Relaxed structures from a DFT study of interstitial H in amorphous Ga2O3

They can include metastable forms and reference structures, such as a clean host or a free molecule. Learned potentials proposed many of the starting structures, and made any amorphous part.

A periodic cell (Ga72HO108, charge +1), relaxed in HSE06:
181
Lattice="12.8193 0 0 0 12.8193 0 0 0 12.8193" pbc="T T T"
O 3.843 7.901 0.047
Ga 8.312 9.403 0.098
O 12.1 9.706 0.105
O 10.55 2.33 0.33
H 4.565 2.969 0.251
O 2.766 12.653 0.272
Ga 11.446 3.924 0.384
O 7.8 3.636 0.548
O 1.78 9.829 0.613
O 5.821 0.119 0.689
Ga 1.606 1.199 0.721
Ga 6.655 1.808 0.694
O 8.174 11.164 0.696
Ga 4.72 6.423 0.87
O 10.515 12.255 0.87
Ga 1.803 4.692 0.955
O 0.538 7.336 1.008
Ga 3.168 11.01 1.07
O 8.582 8.175 1.347
O 6.559 5.62 1.351
Ga 11.531 6.864 1.358
O 0.102 0.383 1.46
O 2.039 2.851 1.482
Ga 11.182 1.129 1.588
O 11.02 5.148 1.734
Ga 0.257 9.159 1.789
O 3.56 5.428 1.866
Ga 7.318 7.167 2.042
O 5.596 7.853 2.036
O 4.807 10.769 2.08
Ga 9.111 11.995 2.155
O 6.537 2.34 2.424
Ga 7.237 4.072 2.35
O 12.039 2.836 2.454
O 11.508 8.23 2.545
Ga 5.588 12.434 2.551
O 1.04 5.042 2.662
O 12.436 10.579 2.838
O 9.851 0.803 2.94
O 4.324 1.017 2.881
O 2.371 11.387 2.896
Ga 0.517 12.187 3.021
Ga 1.039 2.993 3.074
O 1.567 8.447 3.086
Ga 5.356 9.341 3.091
O 7.362 12.249 3.059
Ga 10.811 3.985 3.341
O 8.857 4.081 3.274
O 1.616 1.029 3.48
O 9.479 10.759 3.503
Ga 4.062 5.158 3.631
Ga 1.451 6.645 3.551
Ga 5.071 2.55 3.652
O 5.773 4.404 3.656
Ga 10.939 9.573 3.721
O 7.829 6.712 3.761
O 6.961 9.485 4.046
Ga 3.187 0.023 4.057
Ga 2.347 9.765 4.071
O 3.434 3.477 4.195
O 4.082 9.088 4.376
Ga 7.859 11.085 4.458
O 4.871 12.078 4.546
O 12.422 0.033 4.561
Ga 8.748 5.345 4.608
O 3.015 6.348 4.551
Ga 9.739 1.256 4.738
O 10.612 5.416 4.683
Ga 8.093 8.209 4.816
O 9.905 8.298 4.846
O 10.91 2.728 4.859
O 0.915 3.1 4.95
O 0.47 6.801 5.178
Ga 0.853 1.183 5.309
O 5.739 2.062 5.324
O 1.667 10.873 5.267
O 11.612 10.035 5.451
Ga 5.841 0.272 5.726
O 8.41 2.105 5.74
O 2.556 0.612 5.815
Ga 2.505 3.587 5.795
Ga 11.697 6.271 5.903
Ga 11.735 11.807 5.904
O 7.434 12.213 5.865
O 10.076 12.643 5.947
O 7.71 4.964 6.028
Ga 6.766 3.338 6.197
Ga 4.261 8.672 6.18
O 8.584 9.993 6.299
Ga 11.702 3.159 6.446
Ga 1.913 6.798 6.417
O 7.335 7.671 6.43
O 2.465 8.565 6.49
Ga 10.366 9.187 6.541
O 5.486 9.873 6.816
O 0.027 1.78 6.923
O 5.368 4.543 6.874
O 12.401 4.793 6.872
O 2.458 5.07 6.923
Ga 6.441 6.11 7.007
Ga 1.553 10.545 7.019
O 10.849 7.407 7.159
Ga 8.799 11.754 7.241
O 3.184 2.71 7.304
O 4.843 7.254 7.268
O 0.137 11.889 7.295
O 4.983 0.235 7.42
Ga 7.192 9.299 7.401
Ga 3.196 0.835 7.537
Ga 8.893 2.052 7.509
O 10.416 3.031 7.816
O 10.447 10.558 7.93
O 3.113 11.188 7.901
Ga 5.193 11.31 7.949
O 7.35 2.918 7.952
Ga 3.938 4.269 8.06
O 0.885 6.869 8.104
O 7.184 11.115 8.314
O 8.957 0.433 8.362
Ga 0.487 5.119 8.534
O 0.655 9.816 8.513
Ga 0.228 1.158 8.634
O 6.822 5.804 8.842
Ga 10.8 6.894 8.936
Ga 12.024 11.042 8.857
O 2.022 0.788 9.039
Ga 4.298 7.371 9.044
O 7.511 8.778 9.156
O 11.732 0.082 9.284
Ga 6.749 3.98 9.289
O 11.559 5.244 9.344
O 5.013 3.278 9.433
O 3.847 5.637 9.361
Ga 0.91 8.206 9.365
O 2.899 8.51 9.361
Ga 3.112 10.314 9.535
Ga 10.931 3.522 9.592
O 4.969 10.544 9.646
O 12.585 2.67 9.69
Ga 10.07 0.556 9.823
O 1.578 4.54 9.833
O 9.275 6.777 9.89
O 11.815 8.091 9.878
Ga 7.303 7.166 10.065
Ga 6.863 10.327 10.056
O 9.772 2.288 10.332
O 5.42 7.753 10.427
O 2.041 11.207 10.736
O 4.193 0.543 10.834
O 12.116 10.81 10.79
Ga 2.338 0.195 10.914
Ga 4.446 2.36 10.878
O 7.497 3.795 10.912
Ga 1.049 3.199 11.022
Ga 3.352 5.091 11.046
O 6.748 11.95 11.011
O 9.646 12.177 11.089
O 1.141 8.454 11.228
O 2.998 3.305 11.472
Ga 9.515 6.085 11.584
Ga 11.294 8.6 11.569
O 1.188 1.394 11.701
O 10.212 4.408 11.748
O 7.702 6.438 11.797
O 6.852 9.349 11.78
O 9.757 9.63 11.786
Ga 0.82 10.218 11.8
Ga 5.037 8.912 11.868
Ga 9.008 2.858 12.004
Ga 5.156 12.169 11.958
O 4.984 5.391 12.1
Ga 8.142 12.351 12.111
Ga 10.838 11.177 12.199
Ga 6.769 4.859 12.296
O 4.295 10.576 12.278
O 2.27 5.831 12.351
O 8.044 1.29 12.462
O 5.313 2.697 12.523
O 10.816 7.053 12.469
O 0.329 4.029 12.573
Ga 1.967 7.649 12.67

A periodic cell (Ga72HO108, charge +1), relaxed in r2SCAN:
181
Lattice="12.8193 0 0 0 12.8193 0 0 0 12.8193" pbc="T T T"
O 3.83 7.909 0.06
Ga 8.296 9.376 0.11
O 12.08 9.662 0.104
O 10.599 2.291 0.296
O 2.734 12.655 0.257
Ga 11.421 3.915 0.392
O 8.047 3.822 0.526
O 1.76 9.821 0.611
O 5.742 0.06 0.676
Ga 6.525 1.732 0.662
O 8.147 11.136 0.718
Ga 1.596 1.198 0.771
Ga 4.711 6.408 0.858
O 10.5 12.231 0.879
Ga 1.725 4.8 0.99
O 0.528 7.291 0.998
Ga 3.159 11.005 1.053
O 6.489 5.556 1.334
O 0.087 0.348 1.443
O 2.037 2.904 1.444
Ga 11.5 6.84 1.362
O 8.584 8.136 1.351
Ga 11.175 1.109 1.597
O 10.985 5.124 1.743
Ga 0.24 9.138 1.784
O 3.488 5.496 1.879
Ga 7.314 7.091 1.997
O 5.604 7.819 2.021
O 4.795 10.733 2.064
Ga 9.09 11.988 2.164
Ga 7.307 4.037 2.281
O 6.567 2.335 2.371
O 12.055 2.818 2.46
O 11.506 8.202 2.556
Ga 5.565 12.394 2.565
O 0.985 5.055 2.706
O 12.423 10.562 2.839
O 9.842 0.797 2.949
O 4.321 1.012 2.857
O 2.362 11.393 2.876
Ga 0.507 12.171 3.017
Ga 1.07 3.004 3.082
O 1.567 8.442 3.075
Ga 5.361 9.306 3.07
O 7.343 12.235 3.071
O 8.87 4.015 3.312
O 1.609 1.044 3.443
Ga 10.825 3.955 3.366
O 9.473 10.745 3.51
Ga 5.079 2.561 3.591
O 5.771 4.392 3.639
Ga 4.063 5.16 3.628
Ga 1.445 6.654 3.587
O 7.834 6.667 3.732
Ga 10.933 9.556 3.73
O 6.954 9.463 4.041
Ga 3.17 0.041 4.054
Ga 2.347 9.773 4.053
O 3.404 3.469 4.157
O 4.077 9.077 4.357
Ga 7.855 11.061 4.473
O 4.844 12.063 4.54
O 12.415 0.027 4.552
Ga 8.745 5.31 4.614
O 3.009 6.333 4.592
Ga 9.724 1.252 4.749
O 10.616 5.399 4.698
Ga 8.091 8.172 4.781
O 10.92 2.704 4.891
O 9.905 8.273 4.853
O 0.911 3.101 4.957
O 0.472 6.824 5.213
Ga 0.814 1.203 5.313
O 5.721 2.057 5.278
O 1.676 10.889 5.253
O 11.62 10.016 5.46
Ga 5.831 0.276 5.704
O 2.527 0.627 5.805
O 8.398 2.102 5.753
Ga 2.518 3.552 5.794
Ga 11.698 6.26 5.922
Ga 11.733 11.796 5.903
O 7.418 12.207 5.868
O 10.07 12.627 5.944
O 7.695 4.951 6.035
Ga 6.734 3.328 6.173
Ga 4.253 8.69 6.162
O 8.585 9.993 6.291
Ga 1.934 6.79 6.439
O 7.323 7.663 6.407
Ga 11.646 3.174 6.506
O 2.451 8.584 6.491
Ga 10.364 9.169 6.555
O 5.327 4.54 6.843
O 5.484 9.873 6.829
O 12.81 1.791 6.943
O 12.412 4.788 6.891
O 2.405 5.026 6.957
Ga 6.41 6.107 6.975
Ga 1.552 10.537 7.008
O 4.809 7.247 7.227
O 10.863 7.398 7.183
Ga 8.802 11.753 7.238
O 3.204 2.676 7.303
O 0.142 11.895 7.289
O 4.992 0.253 7.411
Ga 7.201 9.283 7.396
Ga 3.174 0.785 7.544
Ga 8.862 2.072 7.537
O 7.276 2.885 7.94
O 10.353 3.104 7.874
O 10.442 10.554 7.938
O 3.1 11.252 7.892
Ga 5.233 11.334 7.947
Ga 3.923 4.252 8.068
O 0.952 6.833 8.16
O 7.2 11.108 8.317
O 8.944 0.433 8.358
Ga 0.575 5.059 8.542
O 0.64 9.808 8.501
Ga 0.209 1.163 8.649
O 6.786 5.824 8.812
Ga 12.024 11.039 8.859
Ga 10.832 6.859 8.963
Ga 4.292 7.405 9.01
O 2.004 0.816 9.066
O 7.533 8.765 9.157
O 11.718 0.074 9.282
Ga 6.761 4.008 9.267
O 3.791 5.681 9.319
O 2.909 8.563 9.34
O 11.661 5.244 9.376
Ga 0.917 8.212 9.372
O 4.991 3.353 9.478
Ga 3.119 10.366 9.534
O 12.512 2.67 9.714
Ga 10.865 3.577 9.697
O 4.978 10.606 9.657
Ga 10.054 0.535 9.826
O 1.691 4.377 9.855
O 9.28 6.706 9.884
O 11.812 8.102 9.89
Ga 7.299 7.145 10.07
Ga 6.892 10.321 10.062
O 9.726 2.243 10.349
O 5.411 7.776 10.394
O 2.028 11.246 10.729
O 7.6 3.837 10.842
O 12.117 10.83 10.8
Ga 2.355 0.237 10.936
O 4.221 0.579 10.851
Ga 4.698 2.356 10.956
Ga 0.918 3.186 11.048
Ga 3.369 5.143 11.021
O 6.778 11.965 11.007
O 9.632 12.151 11.094
O 1.16 8.469 11.222
O 3.131 3.292 11.628
O 10.292 4.365 11.64
Ga 9.448 6.007 11.596
Ga 11.253 8.548 11.585
O 1.211 1.454 11.732
O 7.646 6.404 11.797
O 6.835 9.353 11.785
O 9.733 9.606 11.782
Ga 0.808 10.229 11.791
Ga 5.021 8.893 11.856
Ga 5.157 12.12 11.904
Ga 9.011 2.82 12.029
O 4.961 5.462 12.04
Ga 8.152 12.351 12.15
Ga 10.828 11.152 12.203
Ga 6.702 4.714 12.277
O 2.239 5.837 12.313
O 4.258 10.559 12.25
O 5.597 2.871 12.429
O 10.768 6.997 12.476
O 8.074 1.27 12.614
H 3.326 3.224 12.582
O 0.302 4.084 12.579
Ga 1.965 7.667 12.671

A periodic cell (Ga72HO108, charge +1), relaxed in HSE06:
181
Lattice="12.8193 0 0 0 12.8193 0 0 0 12.8193" pbc="T T T"
O 3.83 7.899 0.052
Ga 8.287 9.393 0.102
O 12.083 9.665 0.094
O 10.589 2.307 0.31
O 2.729 12.652 0.268
Ga 11.413 3.927 0.387
O 8.03 3.824 0.52
O 1.757 9.83 0.615
O 5.74 0.067 0.674
Ga 6.522 1.738 0.656
O 8.157 11.152 0.705
Ga 1.593 1.195 0.765
Ga 4.713 6.405 0.857
O 10.505 12.237 0.875
Ga 1.733 4.786 0.993
O 0.521 7.307 0.991
Ga 3.155 11.008 1.058
O 6.496 5.575 1.329
O 8.55 8.154 1.341
O 2.023 2.895 1.446
Ga 11.502 6.849 1.36
O 0.086 0.366 1.458
Ga 11.17 1.116 1.595
O 11.003 5.132 1.744
Ga 0.238 9.142 1.784
O 3.499 5.476 1.864
Ga 7.298 7.108 2.008
O 5.586 7.821 2.039
O 4.783 10.739 2.076
Ga 9.096 11.99 2.158
Ga 7.302 4.045 2.274
O 6.57 2.343 2.362
O 12.043 2.824 2.474
O 11.496 8.215 2.545
Ga 5.566 12.399 2.56
O 0.999 5.058 2.702
O 12.423 10.565 2.835
O 4.335 1.02 2.862
O 2.357 11.396 2.895
O 9.851 0.79 2.953
Ga 0.507 12.172 3.02
Ga 1.051 2.998 3.077
O 1.554 8.437 3.084
Ga 5.347 9.31 3.082
O 7.343 12.233 3.058
O 8.87 4.04 3.299
O 1.612 1.046 3.447
Ga 10.819 3.964 3.368
O 9.464 10.744 3.501
Ga 5.099 2.564 3.598
O 5.776 4.395 3.618
Ga 4.065 5.152 3.612
Ga 1.454 6.649 3.597
O 7.838 6.686 3.733
Ga 10.926 9.56 3.725
Ga 3.178 0.052 4.043
O 6.945 9.47 4.046
Ga 2.336 9.769 4.057
O 3.433 3.469 4.169
O 4.067 9.086 4.37
Ga 7.848 11.067 4.457
O 4.85 12.079 4.534
O 12.43 0.024 4.561
Ga 8.744 5.325 4.606
O 3.023 6.328 4.571
O 10.613 5.4 4.707
Ga 9.738 1.249 4.751
Ga 8.084 8.185 4.789
O 10.92 2.711 4.896
O 9.894 8.284 4.853
O 0.929 3.096 4.952
O 0.477 6.798 5.221
Ga 0.829 1.202 5.311
O 5.747 2.058 5.28
O 1.644 10.85 5.268
O 11.602 10.022 5.451
Ga 5.836 0.275 5.704
O 2.53 0.612 5.802
O 8.412 2.096 5.754
Ga 2.528 3.567 5.785
Ga 11.703 6.246 5.932
Ga 11.738 11.792 5.902
O 7.42 12.201 5.859
O 10.076 12.623 5.941
O 7.695 4.955 6.022
Ga 6.751 3.329 6.179
Ga 4.249 8.675 6.17
O 8.582 9.988 6.303
O 7.32 7.666 6.408
Ga 11.655 3.163 6.508
Ga 1.924 6.78 6.454
O 2.458 8.555 6.507
Ga 10.361 9.17 6.549
O 5.474 9.862 6.836
O 0.003 1.786 6.94
O 5.349 4.536 6.858
O 12.417 4.776 6.903
O 2.435 5.034 6.943
Ga 6.421 6.107 6.981
Ga 1.547 10.536 7.022
O 4.823 7.244 7.24
O 10.869 7.397 7.183
Ga 8.8 11.747 7.23
O 3.206 2.685 7.293
O 0.134 11.883 7.296
O 4.98 0.237 7.4
Ga 7.192 9.285 7.398
Ga 3.178 0.805 7.532
Ga 8.871 2.059 7.532
O 7.301 2.893 7.939
O 10.365 3.079 7.873
O 10.445 10.546 7.935
O 3.099 11.224 7.897
Ga 5.215 11.323 7.945
Ga 3.934 4.254 8.062
O 0.946 6.821 8.175
O 7.185 11.108 8.312
O 8.953 0.424 8.352
O 0.638 9.803 8.51
Ga 0.21 1.159 8.645
Ga 0.546 5.061 8.569
O 6.8 5.821 8.814
Ga 12.019 11.036 8.86
Ga 10.828 6.869 8.964
Ga 4.289 7.392 9.015
O 2.007 0.806 9.051
O 7.518 8.77 9.157
O 11.719 0.074 9.279
Ga 6.765 4.006 9.263
O 3.79 5.667 9.329
O 2.909 8.551 9.344
O 11.631 5.239 9.369
Ga 0.918 8.21 9.377
O 5.003 3.341 9.465
Ga 3.114 10.352 9.537
O 12.513 2.664 9.714
Ga 10.864 3.562 9.689
O 4.969 10.606 9.659
Ga 10.057 0.534 9.822
O 1.67 4.381 9.863
O 9.282 6.729 9.888
O 11.819 8.087 9.91
Ga 7.295 7.15 10.067
Ga 6.875 10.324 10.056
O 9.735 2.239 10.355
O 5.407 7.777 10.394
O 2.036 11.244 10.736
O 7.596 3.834 10.84
O 12.121 10.84 10.802
Ga 2.36 0.234 10.923
O 4.219 0.582 10.861
Ga 4.704 2.355 10.946
Ga 3.37 5.143 11.032
O 6.773 11.96 11.01
Ga 0.911 3.184 11.051
O 9.635 12.161 11.096
O 1.175 8.473 11.223
O 3.141 3.296 11.617
O 10.284 4.371 11.644
Ga 9.447 6.013 11.589
Ga 11.246 8.55 11.594
O 1.23 1.455 11.724
O 7.647 6.397 11.78
O 6.828 9.357 11.779
O 9.736 9.615 11.79
Ga 0.809 10.225 11.791
Ga 5.017 8.893 11.854
Ga 5.156 12.12 11.91
Ga 9.005 2.826 12.028
O 4.962 5.459 12.043
Ga 8.151 12.362 12.138
Ga 10.828 11.157 12.2
Ga 6.703 4.719 12.27
O 2.234 5.83 12.319
O 4.265 10.558 12.261
O 5.594 2.866 12.418
O 10.754 7.004 12.482
O 8.065 1.277 12.602
H 3.349 3.229 12.563
O 0.298 4.072 12.583
Ga 1.963 7.661 12.671

A periodic cell (Ga72HO108, charge +1), relaxed in r2SCAN:
181
Lattice="12.8193 0 0 0 12.8193 0 0 0 12.8193" pbc="T T T"
O 3.882 7.938 0.078
Ga 8.282 9.469 0.099
O 12.096 9.703 0.092
O 10.655 2.269 0.296
O 2.765 12.616 0.28
Ga 11.572 3.85 0.413
O 8.095 3.811 0.546
O 1.786 9.781 0.587
O 5.74 0.067 0.682
Ga 1.638 1.179 0.744
Ga 6.51 1.731 0.666
O 8.127 11.176 0.736
Ga 1.882 4.666 0.896
Ga 4.746 6.449 0.905
O 10.502 12.229 0.889
O 0.515 7.335 0.985
O 8.318 7.935 1.026
Ga 3.174 10.976 1.062
Ga 11.539 6.813 1.331
O 0.112 0.338 1.44
O 6.545 5.556 1.36
O 2.039 2.838 1.488
Ga 11.204 1.088 1.61
O 11.014 5.101 1.704
O 3.559 5.421 1.835
Ga 0.225 9.142 1.768
O 4.834 10.708 2.055
Ga 7.246 7.077 2.171
O 5.532 7.749 2.194
Ga 9.097 12.016 2.181
Ga 7.314 4.024 2.301
O 6.563 2.334 2.375
O 12.056 2.831 2.438
O 11.428 8.226 2.48
O 1.045 5.035 2.611
Ga 5.569 12.385 2.569
O 12.437 10.559 2.845
O 4.337 0.996 2.881
O 2.382 11.353 2.87
O 9.847 0.806 2.958
Ga 0.53 12.174 3.026
Ga 1.073 3.021 3.075
O 1.552 8.431 3.058
Ga 5.34 9.321 3.136
O 7.349 12.238 3.083
O 8.861 3.997 3.327
Ga 10.808 3.962 3.346
O 1.621 0.999 3.466
Ga 1.449 6.623 3.519
O 9.466 10.718 3.483
Ga 5.085 2.558 3.599
Ga 4.081 5.159 3.61
O 5.794 4.398 3.657
Ga 10.947 9.556 3.727
O 7.892 6.683 3.813
O 6.985 9.429 4.026
Ga 3.175 0.013 4.064
O 3.43 3.471 4.143
Ga 2.311 9.754 4.056
O 4.051 9.104 4.399
O 12.4 0.051 4.544
O 3.012 6.343 4.535
Ga 7.86 11.047 4.468
O 4.856 12.034 4.546
Ga 8.699 5.238 4.675
O 10.565 5.398 4.675
Ga 9.698 1.264 4.766
O 10.911 2.707 4.873
O 0.938 3.095 4.941
Ga 8.122 8.185 4.886
O 9.943 8.264 4.864
O 0.452 6.816 5.141
O 1.639 10.893 5.235
Ga 0.824 1.205 5.318
O 5.707 2.05 5.295
O 11.625 10.027 5.454
Ga 5.832 0.265 5.704
O 2.523 0.591 5.812
O 8.39 2.108 5.787
Ga 2.553 3.564 5.776
Ga 11.662 6.293 5.849
Ga 11.731 11.81 5.883
O 7.416 12.187 5.865
O 10.053 12.607 5.925
O 7.595 4.93 6.064
Ga 4.217 8.704 6.196
Ga 6.594 3.337 6.282
O 8.572 9.957 6.269
Ga 1.901 6.803 6.387
Ga 11.613 3.163 6.499
O 7.295 7.642 6.464
O 2.409 8.594 6.471
Ga 10.384 9.182 6.562
O 12.342 4.806 6.805
O 5.481 9.865 6.838
O 2.377 5.053 6.895
O 12.813 1.812 6.954
O 5.229 4.525 6.992
Ga 6.319 6.091 7.012
Ga 1.528 10.541 6.993
O 4.756 7.251 7.246
O 10.864 7.403 7.163
Ga 8.804 11.765 7.232
O 3.213 2.664 7.266
O 0.127 11.885 7.272
O 4.986 0.252 7.405
Ga 7.196 9.29 7.411
Ga 3.167 0.799 7.536
Ga 8.833 2.098 7.57
O 10.363 3.08 7.904
O 10.419 10.559 7.932
O 3.099 11.223 7.866
Ga 5.214 11.337 7.935
O 7.239 2.887 8.005
O 0.916 6.839 8.117
Ga 3.679 4.217 8.251
O 7.194 11.119 8.304
O 8.931 0.438 8.358
Ga 0.558 5.034 8.389
O 0.629 9.805 8.495
Ga 0.196 1.217 8.683
O 6.732 5.848 8.85
Ga 12.018 11.053 8.838
Ga 10.867 6.828 8.922
O 1.992 0.789 9.044
Ga 4.274 7.395 9.036
O 11.7 0.08 9.248
O 7.597 8.809 9.168
Ga 6.673 4.016 9.319
O 11.695 5.219 9.348
O 2.899 8.564 9.343
O 1.734 4.064 9.369
O 3.67 5.736 9.427
Ga 0.908 8.2 9.356
Ga 3.112 10.36 9.512
O 4.921 3.398 9.585
Ga 10.904 3.544 9.74
O 4.973 10.618 9.651
Ga 10.047 0.544 9.821
O 9.283 6.639 9.821
O 12.488 2.595 9.864
O 11.789 8.097 9.873
Ga 7.335 7.18 10.006
Ga 6.889 10.367 10.053
O 9.673 2.242 10.353
O 5.448 7.801 10.374
O 2.034 11.233 10.718
O 7.653 4.006 10.841
O 12.11 10.83 10.779
Ga 2.352 0.221 10.897
O 4.194 0.635 10.886
Ga 1.13 3.196 10.96
O 6.761 11.997 11.013
Ga 4.471 2.458 11.106
O 9.627 12.16 11.101
Ga 3.545 5.191 11.165
O 1.135 8.46 11.212
Ga 9.592 5.938 11.496
O 2.994 3.459 11.582
O 10.386 4.314 11.635
Ga 11.279 8.571 11.576
O 1.261 1.431 11.72
O 7.787 6.482 11.826
Ga 5.027 8.924 11.827
O 6.844 9.382 11.755
O 9.748 9.62 11.819
Ga 0.816 10.229 11.772
Ga 5.125 12.163 11.906
Ga 9.083 2.802 12.078
O 5.115 5.575 12.071
Ga 8.141 12.383 12.143
O 4.269 10.572 12.242
Ga 10.845 11.177 12.199
Ga 6.702 4.604 12.336
O 2.286 5.9 12.315
O 5.626 2.913 12.435
O 10.784 7.005 12.443
O 0.403 4.077 12.502
O 8.083 1.286 12.649
H 7.88 7.116 12.624
Ga 1.982 7.707 12.684

A periodic cell (Ga72HO108, charge +1), relaxed in HSE06:
181
Lattice="12.8193 0 0 0 12.8193 0 0 0 12.8193" pbc="T T T"
O 3.88 7.927 0.066
Ga 8.274 9.477 0.084
O 12.099 9.701 0.084
O 10.647 2.286 0.311
O 2.761 12.616 0.295
Ga 11.565 3.863 0.41
O 8.079 3.808 0.54
O 1.782 9.788 0.592
O 5.739 0.072 0.681
Ga 1.633 1.177 0.74
Ga 6.512 1.733 0.663
O 8.14 11.183 0.722
Ga 1.881 4.662 0.905
Ga 4.745 6.443 0.899
O 10.506 12.235 0.882
O 0.512 7.345 0.978
O 8.292 7.948 1.012
Ga 3.167 10.979 1.067
Ga 11.54 6.823 1.329
O 6.545 5.565 1.353
O 0.109 0.355 1.457
O 2.023 2.834 1.489
Ga 11.2 1.093 1.609
O 11.033 5.11 1.708
O 3.567 5.41 1.826
Ga 0.226 9.143 1.769
O 4.82 10.714 2.068
Ga 7.237 7.086 2.162
O 5.526 7.756 2.189
Ga 9.103 12.015 2.173
Ga 7.31 4.03 2.295
O 6.564 2.341 2.365
O 12.047 2.84 2.452
O 11.426 8.234 2.475
O 1.058 5.038 2.616
Ga 5.569 12.388 2.565
O 12.438 10.56 2.84
O 4.35 1.003 2.888
O 2.378 11.355 2.889
O 9.856 0.798 2.961
Ga 0.531 12.174 3.03
Ga 1.055 3.019 3.071
O 1.54 8.424 3.07
Ga 5.329 9.321 3.139
O 7.349 12.235 3.067
O 8.861 4.024 3.314
Ga 10.804 3.97 3.35
O 1.624 0.999 3.47
Ga 1.46 6.619 3.536
O 9.458 10.717 3.473
Ga 5.102 2.56 3.609
O 5.798 4.399 3.64
Ga 4.083 5.15 3.597
Ga 10.941 9.559 3.721
O 7.895 6.701 3.8
O 6.974 9.439 4.028
Ga 3.181 0.024 4.057
Ga 2.306 9.75 4.059
O 3.456 3.472 4.16
O 4.044 9.104 4.404
O 3.027 6.334 4.522
Ga 7.854 11.055 4.453
O 4.859 12.05 4.542
O 12.415 0.045 4.554
Ga 8.7 5.26 4.662
O 10.565 5.4 4.684
Ga 9.713 1.261 4.768
O 10.911 2.713 4.879
O 0.955 3.09 4.937
Ga 8.111 8.197 4.881
O 9.927 8.278 4.862
O 0.459 6.793 5.156
O 1.615 10.856 5.25
Ga 0.837 1.203 5.315
O 5.732 2.053 5.3
O 11.606 10.031 5.444
Ga 5.835 0.266 5.706
O 2.526 0.58 5.812
O 8.405 2.105 5.786
Ga 2.557 3.58 5.773
Ga 11.669 6.276 5.865
Ga 11.735 11.805 5.884
O 7.419 12.187 5.853
O 10.06 12.606 5.924
O 7.598 4.939 6.047
Ga 4.216 8.688 6.199
Ga 6.617 3.341 6.282
O 8.569 9.961 6.278
Ga 1.89 6.795 6.411
Ga 11.62 3.151 6.504
O 7.293 7.651 6.457
O 2.419 8.567 6.489
Ga 10.378 9.183 6.554
O 12.349 4.792 6.819
O 5.47 9.858 6.839
O 0.002 1.805 6.95
O 2.405 5.061 6.893
O 5.255 4.525 7
Ga 6.336 6.096 7.017
Ga 1.525 10.538 7.006
O 10.868 7.402 7.162
Ga 8.8 11.761 7.223
O 3.208 2.678 7.266
O 4.777 7.253 7.26
O 0.119 11.871 7.28
O 4.971 0.239 7.397
Ga 7.186 9.296 7.407
Ga 3.169 0.82 7.527
Ga 8.841 2.088 7.565
O 10.374 3.058 7.906
O 10.422 10.55 7.929
O 3.096 11.197 7.874
Ga 5.191 11.325 7.932
O 7.262 2.899 8
O 0.905 6.83 8.133
Ga 3.712 4.228 8.233
O 7.178 11.121 8.297
O 8.937 0.431 8.352
Ga 0.533 5.036 8.421
O 0.63 9.802 8.506
Ga 0.195 1.211 8.678
O 6.752 5.848 8.848
Ga 12.013 11.048 8.84
Ga 10.86 6.841 8.925
O 1.993 0.782 9.031
Ga 4.276 7.389 9.042
O 11.698 0.078 9.245
O 7.577 8.815 9.163
Ga 6.68 4.017 9.314
O 11.663 5.217 9.343
O 2.9 8.552 9.35
O 1.716 4.094 9.4
O 3.69 5.722 9.43
Ga 0.908 8.199 9.362
Ga 3.104 10.347 9.518
O 4.935 3.386 9.572
Ga 10.904 3.533 9.739
O 4.963 10.615 9.651
Ga 10.047 0.541 9.817
O 9.284 6.662 9.83
O 12.494 2.595 9.855
O 11.796 8.085 9.891
Ga 7.332 7.188 10.004
Ga 6.871 10.372 10.043
O 9.685 2.237 10.364
O 5.447 7.8 10.378
O 2.041 11.231 10.727
O 7.651 4.009 10.838
O 12.115 10.842 10.783
Ga 2.351 0.22 10.884
O 4.188 0.633 10.896
Ga 1.127 3.195 10.966
O 6.753 11.995 11.015
Ga 4.477 2.454 11.093
O 9.625 12.165 11.099
Ga 3.535 5.18 11.164
O 1.149 8.464 11.213
Ga 9.588 5.942 11.494
O 3 3.447 11.568
O 10.379 4.319 11.638
Ga 11.272 8.569 11.585
O 1.268 1.426 11.715
O 6.837 9.392 11.745
O 7.786 6.486 11.819
Ga 5.025 8.925 11.827
O 9.752 9.626 11.823
Ga 0.815 10.225 11.774
Ga 5.122 12.163 11.911
Ga 9.081 2.804 12.081
O 5.106 5.56 12.072
Ga 8.138 12.388 12.132
Ga 10.844 11.179 12.194
Ga 6.692 4.593 12.328
O 2.285 5.89 12.322
O 4.276 10.572 12.252
O 5.632 2.901 12.418
O 10.774 7.007 12.449
O 0.4 4.067 12.508
O 8.08 1.287 12.641
H 7.871 7.116 12.611
Ga 1.98 7.698 12.681
